Relaxed crystal structures

Ta3C2 (R-3m), no spin, relaxed in r2SCAN:
{"group": "R-3m", "cell": {"a": 3.128, "c": 90.211}, "sites": [["Ta", "6c", 0, 0, 0.3196], ["Ta", "6c", 0, 0, 0.3746], ["Ta", "6c", 0, 0, 0.0707], ["Ta", "6c", 0, 0, 0.2349], ["Ta", "6c", 0, 0, 0.1256], ["Ta", "6c", 0, 0, 0.1802], ["C", "6c", 0, 0, 0.027], ["C", "6c", 0, 0, 0.2773], ["C", "6c", 0, 0, 0.4183], ["C", "6c", 0, 0, 0.4727]]}

Ta3Ga (Cmcm), relaxed in r2SCAN:
{"group": "Cmcm", "cell": {"a": 3.446, "b": 9.846, "c": 8.212}, "sites": [["Ta", "4c", 0, 0.0473, 0.25], ["Ta", "8f", 0, 0.3638, 0.0418], ["Ga", "4c", 0, 0.7622, 0.25]]}
